Relaxed surfaces of Ni2Pt3 (P-1)

Miller indices refer to the conventional cell with roughly a = 4.7 Å, b = 4.7 Å, c = 7.1 Å, alpha = 70.9°, beta = 71.5°, gamma = 81.0°. A slab's termination, or an adsorbate's site, needn't be the most stable one. Unless it was free, the lattice is the bulk crystal's, which may come from another functional.

A (100) slab (8 Ni and 12 Pt atoms, net moment 12.3 μB), relaxed in r2SCAN:
20
Lattice="4.6585 0 0 2.2655 6.682 0 0 0 20.8891" pbc="T T F"
Pt 4.222 0.75 7.105
Ni 1.882 2.046 7.207
Ni 4.188 3.364 7.214
Pt 1.851 4.668 7.169
Pt 4.188 6.019 7.153
Pt 1.088 0.629 9.34
Pt 3.412 2.098 9.334
Pt 5.763 3.465 9.399
Ni 3.433 4.698 9.351
Ni 5.689 6.02 9.357
Pt 4.979 2.017 11.549
Ni 2.644 3.307 11.533
Ni 4.9 4.63 11.538
Pt 2.57 5.862 11.49
Pt 2.655 0.548 11.555
Ni 4.185 0.6 13.682
Pt 4.145 3.309 13.736
Pt 1.823 4.659 13.72
Ni 4.144 5.964 13.676
Pt 1.845 1.895 13.784

A (100) slab with O added as an adsorbate (16 Ni, 1 O and 24 Pt atoms, net moment 23.9 μB), relaxed in r2SCAN with the first 20 atoms held:
41
Lattice="-2.393 6.682 0 -9.3169 0 0 0 0 20.8891" pbc="T T F"
Pt -5.095 0.75 5.855
Pt -0.437 0.75 5.855
Pt -7.466 4.668 5.919
Pt -2.807 4.668 5.919
Pt -9.787 6.019 5.903
Pt -5.129 6.019 5.903
Ni -7.435 2.046 5.957
Ni -2.776 2.046 5.957
Ni -9.787 3.364 5.964
Ni -5.129 3.364 5.964
Pt -8.229 0.629 8.09
Pt -3.57 0.629 8.09
Pt -5.905 2.098 8.084
Pt -1.247 2.098 8.084
Pt -8.212 3.465 8.149
Pt -3.554 3.465 8.149
Ni -10.543 4.698 8.101
Ni -5.884 4.698 8.101
Ni -8.286 6.02 8.107
Ni -3.628 6.02 8.107
Pt -6.758 5.865 10.223
Pt -6.673 0.561 10.32
Pt -2.001 0.551 10.314
Pt -8.987 2.02 10.308
Pt -4.336 2.018 10.291
Ni -6.689 3.299 10.282
Ni -2.012 3.319 10.266
Ni -9.084 4.642 10.281
Ni -4.417 4.641 10.268
Pt -11.399 5.884 10.26
Ni -5.071 0.613 12.406
Pt -2.893 4.584 12.431
Pt -7.491 4.675 12.445
Ni -5.181 5.953 12.413
Ni -0.563 0.551 12.483
Pt -2.807 1.892 12.531
Pt -5.191 3.288 12.472
Pt -9.854 3.354 12.465
Ni -9.811 5.902 12.501
Pt -7.462 2.007 12.642
O -8.354 0.443 13.51

A (100) slab with O added as an adsorbate (16 Ni, 1 O and 24 Pt atoms, net moment 24.1 μB), relaxed in r2SCAN with the first 20 atoms held:
41
Lattice="-2.393 6.682 0 -9.3169 0 0 0 0 20.8891" pbc="T T F"
Pt -5.095 0.75 5.855
Pt -0.437 0.75 5.855
Pt -7.466 4.668 5.919
Pt -2.807 4.668 5.919
Pt -9.787 6.019 5.903
Pt -5.129 6.019 5.903
Ni -7.435 2.046 5.957
Ni -2.776 2.046 5.957
Ni -9.787 3.364 5.964
Ni -5.129 3.364 5.964
Pt -8.229 0.629 8.09
Pt -3.57 0.629 8.09
Pt -5.905 2.098 8.084
Pt -1.247 2.098 8.084
Pt -8.212 3.465 8.149
Pt -3.554 3.465 8.149
Ni -10.543 4.698 8.101
Ni -5.884 4.698 8.101
Ni -8.286 6.02 8.107
Ni -3.628 6.02 8.107
Pt -6.75 5.871 10.238
Pt -6.655 0.548 10.302
Pt -1.997 0.549 10.289
Pt -8.967 2.025 10.312
Pt -4.335 2.004 10.301
Ni -6.673 3.304 10.267
Ni -2.017 3.305 10.278
Ni -9.081 4.647 10.274
Ni -4.424 4.624 10.28
Pt -11.392 5.87 10.26
Ni -0.538 0.581 12.427
Pt -7.514 4.571 12.411
Ni -5.182 5.942 12.415
Ni -5.132 0.555 12.485
Pt -2.844 1.861 12.537
Pt -9.881 3.273 12.483
Pt -5.188 3.315 12.468
Pt -2.876 4.625 12.455
Ni -9.895 5.89 12.491
Pt -7.55 1.915 12.662
O -6.614 0.387 13.587
